Relaxed point defects in TeSc6O12 (R-3)

Each is one defect in a periodic cell, named by the atoms that it adds and removes. Nearby atoms may have rearranged, and its site needn't be the most stable one. Unless it was free, the lattice is the bulk crystal's, which may come from another functional.

One O vacancy (O71Sc36Te6), relaxed in r2SCAN:
113
Lattice="0 -10.6845 -2.9119 -9.253 -26.7111 -2.9119 -9.253 -10.6845 -11.6475" pbc="T T T"
O -17.372 -44.242 -16.942
O -16.616 -42.54 -15.104
O -14.624 -36.468 -15.14
Sc -17.728 -40.657 -14.751
Sc -16.045 -35.033 -14.791
Sc -13.056 -32.756 -14.818
Sc -11.39 -27.024 -14.822
Te -9.322 -21.307 -14.423
Sc -15.194 -38.333 -14.334
O -15.795 -40.26 -14.027
O -12.734 -25.632 -14.045
O -14.455 -30.91 -13.551
O -14.9 -28.122 -13.567
O -9.826 -23.112 -13.575
O -16.739 -37.131 -13.548
O -12.281 -29.148 -13.519
O -12.883 -36.01 -12.687
O -15.489 -34.897 -12.686
O -13.244 -33.234 -12.702
O -10.841 -26.972 -12.721
O -10.089 -17.934 -12.343
O -14.66 -41.834 -12.198
O -14.985 -38.563 -12.178
O -12.004 -23.855 -12.21
Sc -13.044 -38.072 -11.88
Sc -11.412 -32.368 -11.889
Sc -12.558 -25.782 -11.906
Sc -7.967 -17.756 -11.929
Te -13.877 -34.723 -11.661
Sc -10.088 -23.426 -11.466
Sc -14.745 -31.371 -11.419
Sc -11.755 -29.124 -11.391
Sc -10.599 -19.659 -11.312
O -11.12 -21.588 -11.172
O -12.767 -30.943 -11.114
O -13.095 -27.636 -11.102
O -8.133 -22.93 -11.132
O -8.504 -19.65 -11.142
O -14.499 -36.238 -10.647
O -12.261 -34.496 -10.632
O -14.844 -33.441 -10.612
O -9.878 -28.24 -10.623
O -10.268 -25.468 -10.646
O -10.858 -32.245 -9.813
O -8.284 -17.355 -9.806
O -8.605 -14.575 -9.754
O -11.984 -29.193 -9.279
O -10.038 -23.141 -9.305
O -7.37 -21.186 -9.303
O -10.393 -19.838 -9.287
Sc -12.575 -31.115 -8.983
Sc -7.961 -23.113 -8.99
Sc -8.405 -19.394 -8.999
Sc -6.763 -13.638 -8.975
Sc -11.411 -37.688 -8.934
Te -9.25 -16.068 -8.75
Sc -7.099 -10.433 -8.551
Sc -11.742 -34.491 -8.518
Sc -10.093 -28.697 -8.498
Sc -10.565 -25.011 -8.512
Sc -5.923 -16.998 -8.508
O -8.124 -28.269 -8.171
O -11.161 -26.925 -8.19
O -8.491 -24.979 -8.2
O -6.534 -18.913 -8.216
O -9.895 -33.527 -7.77
O -10.251 -30.763 -7.727
O -7.651 -15.877 -7.701
O -8.248 -22.648 -6.866
O -8.64 -19.851 -6.888
O -3.653 -14.658 -6.881
O -6.256 -13.618 -6.857
O -4.034 -11.858 -6.853
O -10.028 -28.452 -6.364
O -7.353 -26.496 -6.373
O -10.388 -25.188 -6.365
O -5.455 -20.479 -6.405
O -5.747 -17.179 -6.373
Sc -6.792 -18.976 -6.065
Sc -3.793 -16.719 -6.07
Sc -7.943 -28.404 -6.017
Sc -8.428 -24.724 -6.033
Te -9.255 -21.347 -5.866
Te -4.636 -13.378 -5.838
Sc -10.058 -33.933 -5.721
Sc -10.542 -30.32 -5.603
Sc -5.977 -22.343 -5.591
Sc -7.112 -15.762 -5.594
Sc -5.496 -10.041 -5.632
O -8.46 -30.261 -5.253
O -6.536 -24.26 -5.281
O -3.547 -9.552 -5.318
O -3.831 -6.291 -5.265
O -7.67 -21.131 -4.804
O -5.228 -14.892 -4.808
O -3.019 -13.16 -4.82
O -5.638 -12.105 -4.807
O -3.535 -19.988 -3.959
O -6.211 -18.968 -3.962
O -3.996 -17.221 -3.971
O -8.315 -27.883 -3.908
O -8.702 -25.088 -3.907
O -1.715 -10.93 -3.916
O -5.769 -22.488 -3.471
O -2.654 -7.897 -3.439
Sc -3.422 -9.785 -3.215
Te -4.612 -18.716 -2.936
Sc -7.096 -21.069 -2.673
Sc -5.456 -15.353 -2.687
Sc -2.471 -13.099 -2.706
O -3.89 -11.639 -2.379
O -1.896 -5.54 -2.428
O -1.134 -3.864 -0.587
